Relaxed surfaces of S2Nb2P3Ni5Si3 (P3m1)

Miller indices refer to the conventional cell with roughly a = 3.3 Å, c = 22.1 Å. A slab's termination, or an adsorbate's site, needn't be the most stable one. Unless it was free, the lattice is the bulk crystal's, which may come from another functional.

A (0001) slab (2 Nb, 5 Ni, 3 P, 2 S and 3 Si atoms), relaxed in r2SCAN with the first 9 atoms held:
15
Lattice="3.4261 0 0 -1.7131 2.9671 0 0 0 33.0062" pbc="T T F"
Ni 0 0 11.655
Si 1.713 0.989 12.85
Ni 0 0 14.101
Si 0 1.978 15.294
Ni 0 0 16.531
P 1.713 0.989 17.693
Ni 0 0 18.893
Si 0 1.978 20.18
Ni 0 0 21.354
S 0 1.978 7.385
Nb 0 0 8.896
P 0 1.978 10.545
P 1.713 0.989 22.465
Nb 0 0 24.112
S 1.713 0.989 25.622
